Relaxed structures from a DFT study of self-trapped holes (a peroxide at charge +2) in amorphous InGaZnO4 (cooled at 270 K/ps)

They can include metastable forms and reference structures, such as a clean host or a free molecule. Learned potentials proposed many of the starting structures, and made any amorphous part.

A periodic cell (24 Ga, 24 In, 96 O and 24 Zn atoms), relaxed in r2SCAN:
168
Lattice="12.9558 0 0 0 12.9558 0 0 0 12.9558" pbc="T T T"
In 12.366 9.117 0.025
Zn 4.763 12.057 0.061
O 7.492 1.562 0.216
O 4.612 4.379 0.185
O 10.639 1.302 0.294
Ga 10.22 4.849 0.282
O 9.519 6.499 0.279
Zn 4.681 2.244 0.603
Ga 1.997 10.665 0.736
Zn 12.216 0.097 0.847
Zn 7.624 3.431 0.887
O 10.116 9.471 0.91
O 5.924 10.468 0.903
Ga 5.235 6.008 0.991
O 11.84 4.439 1.092
O 8.169 12.292 1.141
O 2.723 1.503 1.22
O 0.339 11.275 1.214
O 3.696 6.973 1.334
O 9.449 3.604 1.401
In 0.465 5.77 1.418
O 12.315 7.598 1.487
O 5.196 0.203 1.55
O 1.784 4.149 1.597
Zn 10.124 7.701 1.639
O 12.711 1.767 1.771
Ga 11.111 2.758 1.797
Ga 6.913 0.81 1.872
O 6.08 2.704 1.925
Zn 9.478 10.968 1.945
O 3.062 10.099 2.078
Ga 1.381 2.458 2.162
O 10.997 12.137 2.348
O 6.13 5.483 2.486
Zn 3.701 0.644 2.701
Zn 3.718 8.29 2.713
Ga 6.152 10.245 2.769
O 5.654 8.513 2.969
O 7.946 10.528 3.228
Ga 5.643 3.867 3.279
In 12.816 11.395 3.26
O 1.024 6.314 3.394
O 10.298 7.193 3.445
O 10.751 2.377 3.598
Zn 10.605 0.493 3.676
O 7.351 0.685 3.664
O 3.887 3.898 3.739
In 12.35 7.575 3.725
Ga 3.162 10.716 3.848
O 4.939 11.304 3.777
Zn 2.676 5.46 3.894
Zn 6.183 6.907 3.852
O 1.54 2.092 3.957
O 1.875 12.017 3.959
O 12.577 9.582 4.083
O 4.274 1.313 4.354
O 6.951 3.542 4.537
O 3.038 9.001 4.504
O 4.367 6.455 4.749
O 12.202 12.758 4.833
Ga 7.849 1.932 4.902
Ga 3.031 2.681 4.937
Ga 8.445 11.111 4.882
O 7.554 6.643 5.11
O 9.496 12.659 5.152
In 5.476 12.809 5.178
Zn 11.225 3.113 5.262
In 9.381 7.636 5.256
In 1.11 0.484 5.425
O 2.347 4.436 5.68
Ga 4.019 8.024 5.702
O 9.328 9.693 5.658
O 9.238 2.835 5.825
In 8.117 4.751 5.78
O 11.551 7.661 5.844
Zn 12.252 9.547 5.959
O 6.986 11.477 5.979
O 6.746 1.29 6.318
O 12.189 4.316 6.356
Zn 3.961 5.369 6.437
O 5.377 9.037 6.401
Ga 10.943 12.773 6.388
O 2.411 1.725 6.452
O 9.759 5.847 6.544
O 4.079 12.184 6.673
Ga 1.027 4.568 6.942
Ga 11.594 6.108 6.944
O 11.788 1.448 7.008
O 11.297 11.061 6.996
O 3.246 7.085 7.102
O 0.844 9.57 7.103
O 0.422 6.259 7.442
O 0.858 12.608 7.486
In 7.686 12.618 7.512
O 7.337 4.315 7.622
Ga 6.62 8.4 7.65
Zn 10.04 2.377 7.658
O 4.792 4.273 7.737
O 8.421 8.047 7.656
O 9.576 0.464 7.804
In 9.705 9.743 7.761
In 4.516 10.544 7.796
In 6.148 2.521 7.933
In 1.57 7.91 7.977
In 2.847 0.407 8.081
Zn 8.975 6.196 8.378
O 1.775 3.927 8.494
O 5.766 6.992 8.452
In 12.868 10.812 8.483
Ga 12.744 0.888 8.616
O 11.395 9.131 8.799
O 3.252 9.234 8.845
O 6.16 9.786 8.812
O 4.316 1.77 8.881
O 9.74 3.79 8.872
Ga 6.23 5.238 8.878
O 8.59 11.123 8.903
O 10.942 6.249 8.96
O 6.93 0.773 9.053
In 3.636 3.705 9.419
O 3.894 11.943 9.474
O 11.754 12.509 9.521
O 1.438 1.163 9.581
In 4.116 7.453 9.694
O 11.91 2.421 9.763
Ga 11.142 4.526 9.843
In 9.684 12.708 9.836
O 6.332 3.431 9.949
O 7.85 5.761 9.888
O 2.002 7.087 9.872
Ga 11.061 7.843 10.042
In 0.85 3.12 10.169
O 4.619 5.433 10.242
Zn 7.21 10.429 10.207
O 1.026 10.888 10.192
In 5.309 0.411 10.274
In 8.384 3.504 10.523
O 12.814 4.894 10.556
In 2.921 10.364 10.659
O 9.436 8.15 10.799
O 9.262 1.532 10.913
Ga 0.722 6.452 10.986
Zn 12.694 11.876 11.243
O 2.543 3.178 11.341
O 12.316 7.612 11.351
Zn 11.115 2.105 11.526
O 10.315 4.111 11.504
O 4.113 8.706 11.507
O 6.106 11.815 11.477
Zn 5.733 4.488 11.576
In 8.094 6.765 11.748
O 11.502 10.461 11.709
O 8.997 11.921 11.699
O 7.557 9.573 11.926
Zn 9.67 9.801 11.932
In 2.277 0.92 12.041
O 4.357 1.141 11.963
O 0.252 0.564 12.119
O 7.557 4.526 12.246
O 2.927 11.704 12.44
O 1.639 6.117 12.565
Ga 8.98 0.623 12.68
O 6.221 7.009 12.716
Zn 5.751 8.883 12.661
O 1.537 9.203 12.671
Zn 2.809 7.758 12.76
Ga 7.364 11.254 12.767
Zn 2.687 4.422 12.855

A periodic cell (24 Ga, 24 In, 96 O and 24 Zn atoms), relaxed in r2SCAN:
168
Lattice="12.9558 0 0 0 12.9558 0 0 0 12.9558" pbc="T T T"
O 4.577 4.539 0.122
O 9.441 6.446 0.161
Zn 4.842 12.12 0.21
O 7.579 1.32 0.319
Ga 10.184 4.808 0.272
Zn 12.257 0.166 0.723
O 10.143 9.42 0.788
Ga 1.997 10.816 0.841
O 5.798 10.248 0.936
O 8.24 11.956 0.958
Zn 7.73 3.124 1.127
Ga 5.116 6.029 1.114
O 11.744 4.648 1.29
O 0.377 11.534 1.287
O 2.687 1.362 1.435
O 9.53 3.484 1.392
In 0.539 5.771 1.418
O 3.596 7.025 1.386
O 12.456 7.663 1.377
O 1.688 4.04 1.528
Zn 10.256 7.622 1.455
O 12.603 1.849 1.723
Ga 7.195 0.414 1.876
O 5.917 2.599 1.944
O 5.5 12.75 1.903
Zn 9.516 10.8 1.974
Ga 11.207 2.998 2.095
Ga 1.346 2.374 2.227
O 2.865 10.041 2.213
O 10.802 12.142 2.434
Zn 4.307 1.234 2.452
O 6.048 5.474 2.553
Zn 3.567 8.255 2.837
Ga 5.962 10.223 2.83
O 5.505 8.482 3.078
O 7.796 10.555 3.188
Ga 5.555 3.848 3.271
O 10.458 7.167 3.261
In 12.653 11.57 3.281
O 8.088 0.998 3.367
O 1.12 6.37 3.36
Zn 10.134 0.544 3.609
In 12.477 7.694 3.579
O 3.785 3.885 3.717
O 10.749 2.41 3.752
Zn 6.148 6.914 3.91
O 1.413 2.154 4.05
Zn 2.673 5.474 4.016
O 12.457 9.689 3.978
Ga 2.951 10.647 3.978
O 4.748 11.137 3.957
O 1.655 11.888 4.19
O 4.35 1.389 4.36
O 6.843 3.569 4.566
O 2.897 8.903 4.638
O 7.731 6.624 4.845
O 12.058 12.919 4.834
Ga 7.775 1.993 4.878
O 4.377 6.43 4.864
Ga 8.324 10.958 4.88
Ga 2.991 2.661 4.959
In 9.533 7.587 5.041
O 9.335 12.503 5.254
In 5.184 12.7 5.269
In 1.036 0.496 5.448
Zn 11.412 2.882 5.421
O 9.258 9.56 5.615
In 8.163 4.804 5.698
O 11.731 7.664 5.652
O 2.374 4.424 5.786
Ga 3.977 7.996 5.813
O 9.103 2.868 5.888
Zn 12.354 9.596 5.868
O 6.824 11.416 5.889
O 6.663 1.217 6.202
O 12.348 4.275 6.287
Ga 10.871 12.748 6.327
O 9.912 5.89 6.397
O 2.45 1.664 6.463
Zn 4.006 5.331 6.502
O 5.334 8.984 6.533
Ga 11.725 6.047 6.608
O 3.921 12.102 6.793
O 11.276 11.033 6.945
O 11.672 1.525 6.964
Ga 1.088 4.556 7.095
O 0.882 9.607 7.064
O 3.207 7.023 7.224
In 7.704 12.53 7.345
O 0.736 12.619 7.429
O 7.484 5.088 7.581
O 0.334 6.23 7.553
O 9.517 0.506 7.743
Zn 9.857 2.423 7.685
O 4.859 4.151 7.696
In 9.758 9.617 7.695
O 8.403 8.014 7.827
Ga 6.614 8.396 7.796
In 5.972 2.287 7.894
In 4.471 10.494 7.921
In 1.477 7.923 7.989
In 2.727 0.344 8.148
Zn 8.956 6.099 8.333
In 12.849 10.838 8.439
Ga 12.64 0.97 8.514
O 5.738 7.026 8.627
O 1.755 3.974 8.689
O 11.502 9.047 8.708
O 8.652 11.076 8.705
O 6.747 0.512 8.904
O 9.584 3.788 8.944
Ga 6.203 5.217 8.879
O 3.152 9.215 8.911
O 6.179 9.851 8.882
O 4.224 1.673 8.998
O 10.708 6.197 9.236
O 1.289 1.237 9.406
In 3.649 3.636 9.48
O 11.733 12.562 9.476
O 6.434 3.388 9.589
O 3.803 11.887 9.569
O 11.809 2.483 9.74
In 3.973 7.375 9.654
In 9.669 12.666 9.692
Ga 11.045 4.463 9.916
O 1.882 7.058 9.865
Ga 11.082 7.838 10.013
O 1.034 10.99 10.121
O 4.577 5.362 10.216
Zn 7.385 10.47 10.178
In 5.277 0.244 10.319
In 0.787 3.014 10.352
O 7.62 5.727 10.364
In 8.242 3.429 10.613
O 12.717 4.812 10.724
O 9.048 1.387 10.815
O 9.564 8.513 10.764
In 2.834 10.323 10.767
Ga 0.654 6.382 10.997
Zn 12.867 12.158 11.152
O 12.339 7.671 11.338
Zn 10.939 2.005 11.422
O 2.581 3.074 11.397
O 8.829 11.658 11.409
O 3.986 8.582 11.497
O 10.198 3.961 11.574
Zn 5.94 5.203 11.629
O 6.075 11.716 11.585
In 8.148 7.272 11.692
O 7.312 9.285 11.84
Zn 9.935 10.083 11.87
O 11.717 10.775 11.864
O 0.472 0.807 12.064
O 4.608 1.14 12.116
In 2.497 1.023 12.335
O 7.067 3.768 12.345
Ga 8.92 0.333 12.497
O 1.635 6.101 12.552
O 1.606 9.385 12.647
O 3.012 11.776 12.551
Zn 5.523 8.719 12.657
O 6.203 6.88 12.778
Zn 2.697 7.773 12.799
Ga 7.224 10.889 12.801
O 10.652 0.815 12.855
Zn 5.439 2.699 12.909
Zn 2.699 4.371 12.875
In 12.457 9.191 12.899

A periodic cell (24 Ga, 24 In, 96 O and 24 Zn atoms, charge +2), relaxed in r2SCAN:
168
Lattice="12.9558 0 0 0 12.9558 0 0 0 12.9558" pbc="T T T"
Zn 5.573 2.649 0.038
Zn 5.151 12.158 0.017
O 4.584 4.502 0.173
O 9.331 6.298 0.216
Ga 10.097 4.672 0.256
O 7.4 1.034 0.473
Ga 7.707 10.002 0.605
O 8.408 11.736 0.773
O 9.397 9.268 0.892
O 5.89 10.101 0.916
Ga 2.156 10.892 0.897
Zn 12.393 0.27 1.103
Ga 5.133 6.034 1.092
O 9.647 3.145 1.214
Zn 10.274 11.011 1.153
O 12.236 7.674 1.335
O 2.752 1.416 1.442
Zn 7.814 2.707 1.375
O 11.611 4.767 1.386
In 0.46 5.814 1.39
O 3.668 7.109 1.387
O 0.583 11.684 1.367
O 1.679 4.136 1.512
Zn 10.113 7.508 1.505
O 12.655 2.024 1.703
O 5.495 12.532 1.896
O 5.862 2.606 1.994
Ga 7.358 12.836 2.034
Ga 1.433 2.467 2.226
Ga 11.254 3.108 2.183
O 11.011 12.353 2.224
O 2.988 10.138 2.299
Zn 4.431 1.161 2.445
O 6.02 5.561 2.581
Ga 5.628 10.505 2.818
Zn 3.596 8.296 2.886
O 7.426 11.143 3.134
O 8.188 1.133 3.184
Ga 5.505 3.909 3.254
O 1.011 6.415 3.335
O 10.299 7.159 3.347
O 5.479 8.716 3.272
In 12.72 11.486 3.333
Zn 10.202 0.595 3.599
O 3.742 3.974 3.741
In 12.301 7.6 3.677
O 10.829 2.466 3.801
Zn 6.093 7.029 3.894
O 1.37 2.207 4.034
Zn 2.598 5.548 4.028
O 12.342 9.623 3.973
Ga 2.858 10.672 4.122
O 4.568 11.301 4.122
O 4.303 1.465 4.345
O 6.889 3.576 4.447
O 1.556 11.888 4.352
O 2.842 8.919 4.704
O 11.964 12.89 4.736
Ga 7.815 1.994 4.788
O 4.31 6.51 4.847
Ga 8.171 11.076 4.812
Ga 2.943 2.71 4.947
O 7.553 6.671 5.007
In 9.38 7.596 5.169
O 9.274 12.587 5.175
In 5.106 12.848 5.371
In 0.876 0.602 5.48
Zn 11.342 3.008 5.499
O 9.069 9.644 5.507
In 8.063 4.795 5.678
O 9.127 2.879 5.828
O 2.294 4.479 5.788
O 11.511 7.681 5.806
Ga 4.042 8.085 5.823
Zn 12.263 9.562 5.885
O 6.738 11.529 5.918
O 6.671 1.338 6.152
Ga 10.825 12.762 6.273
O 2.361 1.705 6.441
Zn 3.937 5.394 6.482
O 9.755 5.821 6.471
O 12.194 4.29 6.578
O 5.369 9.072 6.605
O 11.763 1.462 6.893
Ga 11.564 6.09 6.916
O 11.229 11.055 6.898
O 3.941 12.166 6.913
Ga 1.031 4.598 7.122
O 0.796 9.606 7.069
O 3.32 7.12 7.281
In 7.67 12.677 7.298
O 0.387 6.331 7.441
O 0.73 12.598 7.465
Zn 9.821 2.467 7.62
O 7.365 4.56 7.604
In 9.661 9.706 7.595
O 9.554 0.554 7.685
O 4.785 4.26 7.725
In 6.134 2.565 7.843
O 8.44 7.982 7.751
Ga 6.666 8.449 7.826
In 1.539 7.963 7.954
In 4.531 10.551 8
In 2.724 0.436 8.125
Zn 8.865 5.906 8.361
In 12.83 10.847 8.434
Ga 12.64 0.941 8.531
O 5.833 7.016 8.586
O 8.508 11.138 8.573
O 1.742 3.973 8.694
O 11.338 9.193 8.775
O 6.925 0.802 8.898
O 4.271 1.749 8.86
Ga 6.17 5.23 8.921
O 10.901 6.102 8.931
O 3.099 9.321 8.913
O 9.551 3.74 8.977
O 6.145 9.767 9.064
O 1.289 1.152 9.481
In 3.664 3.684 9.476
O 11.705 12.503 9.499
In 4.034 7.447 9.567
In 9.636 12.651 9.578
O 11.809 2.448 9.663
O 3.829 11.951 9.656
O 6.274 3.428 9.812
Ga 11.107 4.358 9.834
O 1.97 7.025 9.803
Ga 11.12 7.732 9.83
In 5.317 0.428 10.173
O 4.586 5.446 10.243
O 7.789 5.669 10.165
In 0.816 2.988 10.342
Zn 7.32 10.574 10.318
O 0.786 10.778 10.347
In 8.213 3.393 10.649
O 12.727 4.782 10.705
O 9.641 8.154 10.787
In 2.786 10.402 10.764
Ga 0.751 6.306 10.891
O 9.083 1.223 11.035
O 12.439 7.642 11.12
O 9.057 11.483 11.192
Zn 12.472 11.857 11.244
Zn 10.868 1.954 11.372
O 2.653 3.095 11.383
O 3.974 8.635 11.422
O 6.472 12.084 11.444
O 10.25 3.884 11.527
Zn 5.864 4.986 11.655
In 8.092 7.088 11.683
Zn 9.832 9.786 11.669
O 7.403 9.188 11.864
O 12.294 0.719 12.116
O 4.725 1.161 12.079
O 0.558 1.578 12.102
Ga 8.096 12.874 12.149
In 2.662 1.074 12.354
O 11.47 10.609 12.447
O 7.202 3.727 12.461
O 1.611 6.169 12.547
Zn 5.539 8.707 12.48
O 3.127 11.837 12.548
O 6.163 6.811 12.663
In 12.683 8.948 12.725
O 1.723 9.426 12.736
Zn 2.801 7.76 12.759
Zn 2.707 4.4 12.871

A periodic cell (24 Ga, 24 In, 96 O and 24 Zn atoms, charge +2), relaxed in HSE06:
168
Lattice="12.9558 0 0 0 12.9558 0 0 0 12.9558" pbc="T T T"
Zn 5.478 2.691 0.038
O 4.577 4.541 0.122
Zn 5.132 12.162 0.075
Ga 10.125 4.679 0.249
O 9.351 6.297 0.216
O 7.438 1.011 0.511
Ga 7.708 10.014 0.632
O 8.421 11.732 0.779
O 9.401 9.277 0.891
Ga 2.13 10.901 0.908
O 5.896 10.101 0.952
Zn 12.373 0.302 1.107
Ga 5.102 6.034 1.1
O 9.636 3.189 1.234
Zn 10.282 11.025 1.152
Zn 7.788 2.75 1.261
O 12.301 7.685 1.282
O 11.634 4.764 1.375
In 0.476 5.802 1.385
O 3.639 7.102 1.401
O 0.589 11.735 1.384
O 2.75 1.428 1.454
O 1.691 4.133 1.506
Zn 10.171 7.525 1.451
O 12.652 2.05 1.719
O 5.512 12.539 1.938
O 5.844 2.621 1.987
Ga 7.369 12.845 2.055
Ga 1.434 2.478 2.237
Ga 11.242 3.124 2.193
O 11.013 12.367 2.237
O 2.923 10.108 2.305
Zn 4.438 1.172 2.462
O 5.988 5.548 2.577
Zn 3.597 8.297 2.894
Ga 5.66 10.489 2.85
O 7.457 11.109 3.118
O 8.152 1.104 3.263
Ga 5.509 3.906 3.265
O 1.056 6.423 3.304
O 10.425 7.185 3.273
O 5.471 8.711 3.295
In 12.73 11.535 3.334
Zn 10.175 0.608 3.606
In 12.4 7.662 3.615
O 10.808 2.475 3.802
O 3.749 3.951 3.755
Zn 6.117 7.022 3.88
O 1.389 2.195 4.042
Zn 2.619 5.534 4.039
O 12.429 9.663 3.953
Ga 2.847 10.641 4.115
O 4.554 11.275 4.117
O 4.313 1.436 4.372
O 1.574 11.878 4.361
O 6.843 3.599 4.512
O 2.846 8.903 4.728
Ga 7.768 2.023 4.82
O 7.684 6.66 4.826
Ga 8.221 11.061 4.787
O 12.007 12.921 4.755
O 4.346 6.505 4.862
Ga 2.958 2.692 4.953
In 9.474 7.612 5.032
O 9.336 12.534 5.154
In 5.105 12.802 5.366
In 0.92 0.58 5.476
Zn 11.351 2.984 5.501
O 9.117 9.617 5.472
In 8.088 4.838 5.667
O 11.628 7.695 5.714
O 9.083 2.912 5.848
O 2.325 4.472 5.802
Ga 4.049 8.068 5.837
Zn 12.345 9.57 5.868
O 6.771 11.519 5.858
O 6.655 1.304 6.18
O 9.848 5.895 6.332
Ga 10.84 12.751 6.271
O 2.376 1.686 6.448
O 12.25 4.306 6.492
Zn 3.981 5.369 6.482
O 5.337 9.068 6.66
Ga 11.634 6.102 6.785
O 11.691 1.464 6.923
O 11.263 11.046 6.882
O 3.987 12.193 6.969
Ga 1.051 4.599 7.119
O 0.827 9.593 7.116
O 3.334 7.089 7.287
In 7.636 12.594 7.316
O 0.385 6.318 7.482
O 0.709 12.6 7.461
Zn 9.776 2.427 7.623
O 7.472 5.045 7.59
In 9.684 9.714 7.551
O 9.491 0.518 7.682
O 4.859 4.206 7.693
O 8.407 8.071 7.796
In 5.975 2.376 7.865
Ga 6.627 8.483 7.906
In 1.566 7.937 7.964
In 4.471 10.538 8.033
In 2.686 0.422 8.139
Zn 8.921 6.151 8.205
In 12.82 10.835 8.437
Ga 12.606 0.938 8.531
O 8.54 11.106 8.559
O 1.748 3.956 8.683
O 5.839 7.072 8.742
O 11.327 9.171 8.741
O 6.77 0.625 8.885
O 4.201 1.731 8.945
Ga 6.213 5.23 8.915
O 10.823 6.106 8.933
O 9.53 3.681 8.993
O 3.092 9.284 8.958
O 6.13 9.865 9.066
O 1.252 1.156 9.462
In 3.651 3.694 9.462
O 11.681 12.491 9.489
O 6.403 3.379 9.622
In 4.02 7.411 9.629
In 9.62 12.626 9.572
O 11.806 2.446 9.659
O 3.741 11.926 9.681
Ga 11.059 4.366 9.813
O 1.978 6.977 9.8
Ga 11.097 7.731 9.815
In 5.239 0.342 10.23
O 4.603 5.376 10.219
In 0.799 2.985 10.327
O 0.76 10.764 10.346
O 7.619 5.61 10.4
Zn 7.307 10.582 10.355
In 8.21 3.412 10.643
O 12.705 4.782 10.646
O 9.646 8.148 10.812
In 2.747 10.375 10.791
Ga 0.731 6.291 10.877
O 9.071 1.188 11.025
O 12.447 7.65 11.071
O 9.023 11.471 11.183
Zn 12.455 11.864 11.236
Zn 10.845 1.952 11.334
O 2.618 3.081 11.376
O 10.244 3.885 11.527
O 3.96 8.624 11.456
O 6.445 12.078 11.504
Zn 5.944 5.073 11.657
In 8.095 7.116 11.732
Zn 9.81 9.789 11.692
O 7.399 9.192 11.894
O 12.297 0.729 12.115
O 4.685 1.156 12.098
O 0.537 1.555 12.084
Ga 8.086 12.868 12.159
In 2.633 1.079 12.383
O 7.149 3.635 12.431
O 11.471 10.603 12.445
O 1.587 6.162 12.53
Zn 5.53 8.715 12.518
O 3.107 11.843 12.571
O 6.166 6.848 12.74
In 12.684 8.948 12.665
O 1.708 9.447 12.723
Zn 2.696 4.4 12.845
Zn 2.769 7.761 12.784

A periodic cell (24 Ga, 24 In, 96 O and 24 Zn atoms), relaxed in HSE06:
168
Lattice="12.9558 0 0 0 12.9558 0 0 0 12.9558" pbc="T T T"
O 4.561 4.546 0.102
O 9.408 6.437 0.157
Zn 4.833 12.111 0.218
Ga 10.15 4.803 0.277
O 7.598 1.3 0.356
Zn 12.27 0.215 0.724
O 10.104 9.434 0.802
O 5.807 10.236 0.949
Ga 1.972 10.837 0.864
O 8.24 11.934 0.938
Zn 7.703 3.107 1.115
Ga 5.103 6.034 1.078
O 11.701 4.668 1.305
O 12.453 7.663 1.345
O 9.498 3.499 1.422
In 0.503 5.762 1.415
O 3.605 7.043 1.367
Zn 10.207 7.635 1.435
O 0.407 11.624 1.351
O 2.641 1.381 1.492
O 1.651 4.046 1.531
O 12.57 1.902 1.723
Ga 7.206 0.369 1.883
O 5.862 2.611 1.94
O 5.497 12.752 1.905
Zn 9.533 10.826 1.988
Ga 11.167 3.033 2.138
O 2.887 10.039 2.192
Ga 1.302 2.399 2.265
Zn 4.305 1.232 2.465
O 5.995 5.476 2.532
O 10.772 12.184 2.511
Zn 3.616 8.261 2.82
Ga 5.987 10.225 2.841
O 5.538 8.491 3.111
Ga 5.471 3.869 3.246
O 10.466 7.222 3.236
O 7.8 10.596 3.2
O 1.09 6.365 3.344
In 12.624 11.602 3.3
O 8.031 1.023 3.389
In 12.48 7.734 3.524
Zn 10.072 0.621 3.645
O 3.695 3.833 3.682
O 10.824 2.442 3.821
Zn 6.176 6.893 3.893
Zn 2.643 5.464 4.028
O 12.49 9.712 3.977
Ga 2.983 10.613 3.952
O 4.765 11.132 3.966
O 1.213 2.228 4.143
O 1.682 11.836 4.175
O 4.194 1.308 4.378
O 6.705 3.608 4.581
O 2.923 8.884 4.623
O 7.788 6.585 4.779
O 12.162 0.002 4.875
Ga 7.618 2.029 4.871
O 4.39 6.414 4.854
Ga 8.345 10.964 4.891
Ga 2.916 2.646 4.979
In 9.561 7.569 5.024
Zn 12.21 2.616 5.125
O 9.381 12.493 5.254
In 5.141 12.674 5.302
In 1.168 0.295 5.545
O 11.779 7.619 5.581
O 9.28 9.544 5.592
In 8.143 4.796 5.698
O 2.417 4.403 5.811
Ga 3.995 7.983 5.802
O 8.877 2.859 5.925
Zn 12.367 9.56 5.864
O 6.856 11.453 5.895
O 6.539 1.204 6.192
O 12.484 4.227 6.168
Ga 10.91 12.767 6.327
O 9.957 5.874 6.368
O 2.421 1.631 6.489
Zn 4.047 5.324 6.495
Ga 11.785 5.964 6.453
O 5.32 8.976 6.566
O 3.883 12.074 6.823
O 11.306 11.039 6.924
O 11.759 1.524 6.956
Ga 1.124 4.56 7.112
O 0.855 9.546 7.104
O 3.205 7.011 7.192
In 7.732 12.599 7.32
Zn 9.972 2.492 7.506
O 0.303 6.2 7.541
O 0.785 12.55 7.502
O 7.479 5.244 7.554
O 9.555 0.546 7.714
O 4.875 4.155 7.713
In 9.746 9.668 7.666
O 8.401 8.074 7.834
Ga 6.606 8.412 7.833
In 5.951 2.283 7.903
In 1.49 7.869 7.982
In 4.456 10.477 7.951
In 2.744 0.339 8.215
Zn 9.009 6.157 8.263
Ga 12.646 0.952 8.534
In 12.837 10.798 8.457
O 1.774 3.965 8.701
O 5.733 7.06 8.691
O 11.442 9.08 8.717
O 8.661 11.131 8.67
O 6.718 0.508 8.888
O 9.631 3.755 8.908
Ga 6.232 5.243 8.884
O 3.15 9.2 8.939
O 6.183 9.886 8.888
O 4.226 1.69 9.034
O 10.649 6.207 9.313
O 1.292 1.238 9.409
O 6.496 3.409 9.529
In 3.653 3.653 9.494
O 11.729 12.542 9.475
O 3.803 11.887 9.597
In 3.972 7.374 9.7
In 9.673 12.712 9.66
O 11.831 2.454 9.765
O 1.897 7.001 9.844
Ga 11.029 4.467 9.918
Ga 11.054 7.856 10.011
O 1.016 10.949 10.139
O 4.587 5.353 10.219
Zn 7.414 10.504 10.164
In 5.28 0.242 10.335
In 0.789 3.009 10.347
O 7.599 5.721 10.396
In 8.264 3.427 10.574
O 12.711 4.804 10.695
O 9.034 1.388 10.813
O 9.573 8.527 10.819
In 2.821 10.329 10.782
Ga 0.649 6.365 10.979
Zn 12.865 12.146 11.154
O 12.364 7.685 11.283
Zn 10.926 2.008 11.426
O 2.558 3.075 11.409
O 8.832 11.669 11.372
O 3.956 8.593 11.515
O 10.186 3.958 11.578
Zn 5.968 5.188 11.626
O 6.079 11.746 11.613
In 8.144 7.28 11.679
O 7.292 9.289 11.819
Zn 9.94 10.12 11.896
O 11.732 10.781 11.931
O 0.488 0.794 12.068
O 4.577 1.141 12.116
O 7.059 3.713 12.311
In 2.485 1.034 12.388
Ga 8.913 0.324 12.481
O 1.601 6.108 12.555
Zn 5.519 8.718 12.646
O 2.996 11.782 12.57
O 1.584 9.405 12.677
O 10.646 0.783 12.83
O 6.203 6.882 12.767
Zn 2.659 7.785 12.816
Ga 7.212 10.87 12.802
Zn 5.415 2.702 12.906
Zn 2.677 4.379 12.884
In 12.457 9.148 12.854
